Relaxed surfaces of Pd21Ge8 (I41/a)

Miller indices refer to the conventional cell with roughly a = 13.1 Å, c = 10.0 Å. A slab's termination, or an adsorbate's site, needn't be the most stable one. Unless it was free, the lattice is the bulk crystal's, which may come from another functional.

A (301) slab with O added as an adsorbate (32 Ge, 1 O and 84 Pd atoms), relaxed in RPBE with the first 66 atoms held:
117
Lattice="13.3807 0 0 6.6904 16.7376 0 0 0 22.1843" pbc="T T F"
Pd 11.242 12.511 5.932
Pd 6.435 0.069 5.987
Pd 9.021 1.925 6.097
Pd 3.376 2.944 6.276
Pd 6.275 2.983 6.308
Pd 9.065 14.449 6.341
Ge 6.173 7.989 6.403
Pd 8.664 7.994 6.382
Ge 11.37 7.287 6.587
Ge 11.587 14.905 6.591
Pd 4.129 9.437 6.711
Pd 12.668 5.141 6.816
Pd 10.73 9.807 6.789
Pd 6.901 5.644 6.907
Pd 13.357 8.797 6.89
Ge 18.229 15.336 6.881
Pd 15.722 15.935 6.883
Ge 11.16 3.181 6.979
Pd 9.781 5.338 6.953
Pd 13.794 13.581 7.023
Pd 6.75 10.298 7.191
Pd 6.34 13.333 7.257
Ge 12.781 11.22 7.427
Pd 8.91 11.894 7.364
Pd 16.717 13.396 7.433
Pd 15.327 5.792 7.567
Pd 15.281 10.958 7.586
Ge 2.142 1.303 7.684
Ge 4.624 4.568 7.655
Pd 11.18 0.874 7.921
Ge 7.343 1.419 7.921
Ge 15.553 8.266 7.863
Pd 7.076 16.148 7.942
Pd 4.492 7.066 8.097
Ge 4.728 11.456 8.154
Pd 13.394 2.536 8.338
Pd 4.786 1.657 8.367
Pd 10.046 15.931 8.417
Pd 9.203 2.962 8.616
Ge 8.8 9.737 8.589
Pd 11.203 13.172 8.642
Pd 12.955 15.875 8.569
Pd 10.16 7.583 8.821
Pd 7.263 7.654 8.792
Ge 8.298 13.959 8.781
Pd 12.895 6.954 8.934
Pd 2.626 3.465 8.98
Pd 6.612 3.882 9.135
Ge 14.993 14.358 9.11
Ge 8.644 5.437 9.177
Pd 11.487 4.481 9.425
Pd 8.908 0.123 9.509
Pd 11.302 10.302 9.49
Pd 17.91 15.142 9.462
Ge 14.021 4.789 9.604
Pd 16.934 9.623 9.587
Pd 14.037 9.392 9.703
Pd 13.731 12.142 9.653
Pd 6.34 9.944 10.032
Pd 6.034 12.694 9.982
Ge 12.74 0.559 10.08
Pd 16.517 12.464 10.097
Pd 4.473 5.225 10.175
Pd 15.542 6.944 10.222
Pd 8.769 11.785 10.195
Pd 1.894 0.868 10.259
Pd 6.779 1.432 10.535
Ge 11.422 16.667 10.499
Ge 5.068 7.725 10.56
Pd 7.189 15.131 10.733
Pd 10.729 1.863 10.756
Ge 11.735 8.118 10.892
Pd 12.821 14.429 10.881
Pd 9.928 14.519 10.867
Pd 8.893 8.938 11.046
Pd 4.255 2.444 11.078
Ge 11.292 12.358 11.092
Pd 8.519 3.659 11.197
Pd 7.094 6.252 11.18
Pd 13.359 2.803 11.334
Pd 9.988 6.134 11.303
Ge 15.397 10.578 11.529
Pd 15.597 15.024 11.591
Pd 2.201 4.505 11.736
Pd 12.912 5.894 11.762
Ge 17.904 13.816 11.81
Ge 11.203 4.009 12.018
Ge 5.998 4.096 11.963
Ge 8.757 0.79 12.067
Pd 4.794 11.132 12.091
Pd 18.16 16.27 12.122
Ge 7.304 10.931 12.238
Pd 16.752 8.618 12.289
Pd 11.182 10.208 12.321
Pd 13.727 8.737 12.392
Pd 13.365 11.759 12.468
Ge 2.2 2.153 12.615
Pd 6.304 8.608 12.618
Pd 3.641 0.039 12.741
Pd 6.722 13.334 12.806
Pd 13.194 16.396 12.778
Pd 0.726 0.185 12.863
Pd 4.661 6.034 12.862
Ge 15.044 6.66 12.902
Pd 9.359 12.314 12.884
Pd 15.966 12.634 12.97
Ge 8.497 7.312 13.111
Ge 8.741 14.816 13.111
Pd 6.92 2.308 13.332
Pd 11.018 7.663 13.347
Pd 11.434 14.097 13.302
Ge 13.923 14.063 13.272
Pd 9.736 2.626 13.447
Pd 7.977 4.973 13.565
Pd 4.193 3.289 13.663
Pd 8.846 9.668 13.768
O 3.027 7.007 14.008

A (301) slab with CO added as an adsorbate (1 C, 32 Ge, 1 O and 84 Pd atoms), relaxed in RPBE with the first 66 atoms held:
118
Lattice="13.3807 0 0 6.6904 16.7376 0 0 0 22.1843" pbc="T T F"
Pd 11.242 12.511 5.932
Pd 6.435 0.069 5.987
Pd 9.021 1.925 6.097
Pd 3.376 2.944 6.276
Pd 6.275 2.983 6.308
Pd 9.065 14.449 6.341
Ge 6.173 7.989 6.403
Pd 8.664 7.994 6.382
Ge 11.37 7.287 6.587
Ge 11.587 14.905 6.591
Pd 4.129 9.437 6.711
Pd 12.668 5.141 6.816
Pd 10.73 9.807 6.789
Pd 6.901 5.644 6.907
Pd 13.357 8.797 6.89
Ge 18.229 15.336 6.881
Pd 15.722 15.935 6.883
Ge 11.16 3.181 6.979
Pd 9.781 5.338 6.953
Pd 13.794 13.581 7.023
Pd 6.75 10.298 7.191
Pd 6.34 13.333 7.257
Ge 12.781 11.22 7.427
Pd 8.91 11.894 7.364
Pd 16.717 13.396 7.433
Pd 15.327 5.792 7.567
Pd 15.281 10.958 7.586
Ge 2.142 1.303 7.684
Ge 4.624 4.568 7.655
Pd 11.18 0.874 7.921
Ge 7.343 1.419 7.921
Ge 15.553 8.266 7.863
Pd 7.076 16.148 7.942
Pd 4.492 7.066 8.097
Ge 4.728 11.456 8.154
Pd 13.394 2.536 8.338
Pd 4.786 1.657 8.367
Pd 10.046 15.931 8.417
Pd 9.203 2.962 8.616
Ge 8.8 9.737 8.589
Pd 11.203 13.172 8.642
Pd 12.955 15.875 8.569
Pd 10.16 7.583 8.821
Pd 7.263 7.654 8.792
Ge 8.298 13.959 8.781
Pd 12.895 6.954 8.934
Pd 2.626 3.465 8.98
Pd 6.612 3.882 9.135
Ge 14.993 14.358 9.11
Ge 8.644 5.437 9.177
Pd 11.487 4.481 9.425
Pd 8.908 0.123 9.509
Pd 11.302 10.302 9.49
Pd 17.91 15.142 9.462
Ge 14.021 4.789 9.604
Pd 16.934 9.623 9.587
Pd 14.037 9.392 9.703
Pd 13.731 12.142 9.653
Pd 6.34 9.944 10.032
Pd 6.034 12.694 9.982
Ge 12.74 0.559 10.08
Pd 16.517 12.464 10.097
Pd 4.473 5.225 10.175
Pd 15.542 6.944 10.222
Pd 8.769 11.785 10.195
Pd 1.894 0.868 10.259
Pd 6.775 1.452 10.537
Ge 11.418 16.686 10.502
Ge 5.089 7.723 10.571
Pd 7.182 15.131 10.737
Pd 10.74 1.879 10.752
Ge 11.769 8.125 10.904
Pd 12.813 14.427 10.88
Pd 9.922 14.518 10.861
Pd 4.252 2.472 11.131
Pd 8.879 8.934 11.051
Ge 11.283 12.359 11.09
Pd 8.55 3.676 11.192
Pd 7.105 6.254 11.196
Pd 13.359 2.823 11.319
Pd 10.02 6.151 11.294
Ge 15.369 10.612 11.539
Pd 15.578 15.031 11.593
Pd 13 5.94 11.744
Pd 2.204 4.481 11.751
Ge 17.892 13.818 11.816
Ge 11.241 4.048 12.019
Ge 6.019 4.102 11.961
Ge 8.767 0.801 12.069
Pd 4.779 11.126 12.098
Pd 18.127 16.276 12.117
Pd 16.763 8.644 12.249
Ge 7.288 10.923 12.24
Pd 11.178 10.208 12.316
Pd 13.756 8.737 12.415
Pd 13.343 11.782 12.483
Ge 2.153 2.149 12.629
Pd 6.286 8.584 12.649
Pd 3.608 0.046 12.73
Pd 4.442 6.071 12.803
Ge 15.244 6.731 12.807
Pd 6.708 13.325 12.807
Pd 13.157 16.417 12.755
Pd 0.688 0.186 12.861
Pd 9.353 12.319 12.881
Pd 15.952 12.654 12.984
Ge 8.514 7.324 13.109
Ge 8.715 14.82 13.091
Pd 6.991 2.311 13.324
Pd 11.032 7.665 13.349
Pd 11.418 14.114 13.302
Ge 13.905 14.089 13.276
Pd 9.805 2.631 13.436
Pd 8.006 4.983 13.558
Pd 4.234 3.196 13.754
Pd 8.838 9.68 13.766
C 4.174 3.531 15.647
O 4.134 3.738 16.782

A (301) slab with CO added as an adsorbate (1 C, 32 Ge, 1 O and 84 Pd atoms), relaxed in RPBE with the first 66 atoms held:
118
Lattice="13.3807 0 0 6.6904 16.7376 0 0 0 22.1843" pbc="T T F"
Pd 11.242 12.511 5.932
Pd 6.435 0.069 5.987
Pd 9.021 1.925 6.097
Pd 3.376 2.944 6.276
Pd 6.275 2.983 6.308
Pd 9.065 14.449 6.341
Ge 6.173 7.989 6.403
Pd 8.664 7.994 6.382
Ge 11.37 7.287 6.587
Ge 11.587 14.905 6.591
Pd 4.129 9.437 6.711
Pd 12.668 5.141 6.816
Pd 10.73 9.807 6.789
Pd 6.901 5.644 6.907
Pd 13.357 8.797 6.89
Ge 18.229 15.336 6.881
Pd 15.722 15.935 6.883
Ge 11.16 3.181 6.979
Pd 9.781 5.338 6.953
Pd 13.794 13.581 7.023
Pd 6.75 10.298 7.191
Pd 6.34 13.333 7.257
Ge 12.781 11.22 7.427
Pd 8.91 11.894 7.364
Pd 16.717 13.396 7.433
Pd 15.327 5.792 7.567
Pd 15.281 10.958 7.586
Ge 2.142 1.303 7.684
Ge 4.624 4.568 7.655
Pd 11.18 0.874 7.921
Ge 7.343 1.419 7.921
Ge 15.553 8.266 7.863
Pd 7.076 16.148 7.942
Pd 4.492 7.066 8.097
Ge 4.728 11.456 8.154
Pd 13.394 2.536 8.338
Pd 4.786 1.657 8.367
Pd 10.046 15.931 8.417
Pd 9.203 2.962 8.616
Ge 8.8 9.737 8.589
Pd 11.203 13.172 8.642
Pd 12.955 15.875 8.569
Pd 10.16 7.583 8.821
Pd 7.263 7.654 8.792
Ge 8.298 13.959 8.781
Pd 12.895 6.954 8.934
Pd 2.626 3.465 8.98
Pd 6.612 3.882 9.135
Ge 14.993 14.358 9.11
Ge 8.644 5.437 9.177
Pd 11.487 4.481 9.425
Pd 8.908 0.123 9.509
Pd 11.302 10.302 9.49
Pd 17.91 15.142 9.462
Ge 14.021 4.789 9.604
Pd 16.934 9.623 9.587
Pd 14.037 9.392 9.703
Pd 13.731 12.142 9.653
Pd 6.34 9.944 10.032
Pd 6.034 12.694 9.982
Ge 12.74 0.559 10.08
Pd 16.517 12.464 10.097
Pd 4.473 5.225 10.175
Pd 15.542 6.944 10.222
Pd 8.769 11.785 10.195
Pd 1.894 0.868 10.259
Ge 11.4 16.657 10.482
Pd 6.76 1.426 10.569
Ge 5.083 7.727 10.574
Pd 10.766 1.901 10.692
Pd 7.188 15.13 10.746
Ge 11.77 8.12 10.9
Pd 9.931 14.494 10.864
Pd 12.837 14.508 10.934
Pd 8.877 8.912 11.043
Pd 4.166 2.389 11.058
Pd 7.11 6.207 11.115
Ge 11.314 12.361 11.099
Pd 13.381 2.81 11.348
Pd 10.008 6.123 11.266
Pd 8.552 3.635 11.383
Ge 15.355 10.622 11.523
Pd 15.583 15.024 11.606
Pd 13.003 5.934 11.747
Ge 6.026 3.914 11.761
Pd 2.211 4.474 11.768
Ge 17.912 13.823 11.816
Ge 8.828 0.786 11.996
Ge 11.256 4.043 12.004
Pd 4.81 11.123 12.098
Pd 18.128 16.301 12.114
Pd 16.748 8.685 12.254
Pd 11.177 10.188 12.317
Ge 7.312 10.862 12.253
Pd 13.747 8.736 12.421
Pd 13.344 11.765 12.504
Ge 2.227 2.16 12.703
Pd 6.287 8.511 12.661
Pd 10.298 16.729 12.727
Pd 4.394 6.152 12.806
Ge 15.247 6.74 12.804
Pd 6.733 13.281 12.782
Pd 0.718 0.2 12.864
Pd 9.368 12.276 12.89
Pd 15.973 12.634 12.975
Pd 13.213 16.42 13.005
Ge 8.481 7.179 13.09
Ge 8.715 14.791 13.102
Pd 11.01 7.62 13.321
Ge 13.932 14.039 13.326
Pd 11.433 14.084 13.314
Pd 10.037 2.405 13.426
Pd 7.11 2.288 13.504
Pd 4.36 3.44 13.586
Pd 7.039 5.192 13.672
Pd 8.848 9.572 13.749
C 6.365 0.82 14.716
O 6.089 0.705 15.85

A (301) slab (32 Ge and 84 Pd atoms), relaxed in RPBE with the first 66 atoms held:
116
Lattice="13.3807 0 0 6.6904 16.7376 0 0 0 22.1843" pbc="T T F"
Pd 11.242 12.511 5.932
Pd 6.435 0.069 5.987
Pd 9.021 1.925 6.097
Pd 3.376 2.944 6.276
Pd 6.275 2.983 6.308
Pd 9.065 14.449 6.341
Ge 6.173 7.989 6.403
Pd 8.664 7.994 6.382
Ge 11.37 7.287 6.587
Ge 11.587 14.905 6.591
Pd 4.129 9.437 6.711
Pd 12.668 5.141 6.816
Pd 10.73 9.807 6.789
Pd 6.901 5.644 6.907
Pd 13.357 8.797 6.89
Ge 18.229 15.336 6.881
Pd 15.722 15.935 6.883
Ge 11.16 3.181 6.979
Pd 9.781 5.338 6.953
Pd 13.794 13.581 7.023
Pd 6.75 10.298 7.191
Pd 6.34 13.333 7.257
Ge 12.781 11.22 7.427
Pd 8.91 11.894 7.364
Pd 16.717 13.396 7.433
Pd 15.327 5.792 7.567
Pd 15.281 10.958 7.586
Ge 2.142 1.303 7.684
Ge 4.624 4.568 7.655
Pd 11.18 0.874 7.921
Ge 7.343 1.419 7.921
Ge 15.553 8.266 7.863
Pd 7.076 16.148 7.942
Pd 4.492 7.066 8.097
Ge 4.728 11.456 8.154
Pd 13.394 2.536 8.338
Pd 4.786 1.657 8.367
Pd 10.046 15.931 8.417
Pd 9.203 2.962 8.616
Ge 8.8 9.737 8.589
Pd 11.203 13.172 8.642
Pd 12.955 15.875 8.569
Pd 10.16 7.583 8.821
Pd 7.263 7.654 8.792
Ge 8.298 13.959 8.781
Pd 12.895 6.954 8.934
Pd 2.626 3.465 8.98
Pd 6.612 3.882 9.135
Ge 14.993 14.358 9.11
Ge 8.644 5.437 9.177
Pd 11.487 4.481 9.425
Pd 8.908 0.123 9.509
Pd 11.302 10.302 9.49
Pd 17.91 15.142 9.462
Ge 14.021 4.789 9.604
Pd 16.934 9.623 9.587
Pd 14.037 9.392 9.703
Pd 13.731 12.142 9.653
Pd 6.34 9.944 10.032
Pd 6.034 12.694 9.982
Ge 12.74 0.559 10.08
Pd 16.517 12.464 10.097
Pd 4.473 5.225 10.175
Pd 15.542 6.944 10.222
Pd 8.769 11.785 10.195
Pd 1.894 0.868 10.259
Pd 6.778 1.441 10.535
Ge 11.423 16.669 10.502
Ge 5.09 7.732 10.567
Pd 7.183 15.132 10.735
Pd 10.738 1.879 10.755
Ge 11.762 8.121 10.904
Pd 12.819 14.43 10.885
Pd 9.924 14.519 10.864
Pd 4.244 2.437 11.086
Pd 8.879 8.931 11.051
Ge 11.285 12.359 11.089
Pd 8.532 3.672 11.191
Pd 7.098 6.255 11.199
Pd 13.364 2.816 11.329
Pd 10.011 6.141 11.297
Ge 15.358 10.619 11.534
Pd 15.589 15.028 11.593
Pd 2.201 4.482 11.749
Pd 12.994 5.941 11.745
Ge 17.899 13.817 11.818
Ge 11.242 4.04 12.023
Ge 5.988 4.112 11.964
Ge 8.764 0.798 12.067
Pd 4.785 11.133 12.099
Pd 18.145 16.275 12.119
Pd 16.756 8.662 12.249
Ge 7.29 10.927 12.24
Pd 11.177 10.207 12.317
Pd 13.75 8.739 12.416
Pd 13.34 11.786 12.491
Ge 2.193 2.157 12.645
Pd 3.624 0.041 12.736
Pd 6.281 8.588 12.653
Pd 4.418 6.106 12.802
Ge 15.239 6.737 12.808
Pd 6.717 13.331 12.807
Pd 13.179 16.416 12.771
Pd 0.712 0.192 12.862
Pd 9.358 12.32 12.882
Pd 15.955 12.65 12.985
Ge 8.506 7.325 13.112
Ge 8.728 14.821 13.103
Pd 6.945 2.325 13.323
Pd 11.026 7.662 13.347
Pd 11.425 14.114 13.306
Ge 13.915 14.087 13.282
Pd 9.77 2.637 13.432
Pd 8.003 4.982 13.559
Pd 4.216 3.332 13.651
Pd 8.839 9.68 13.765
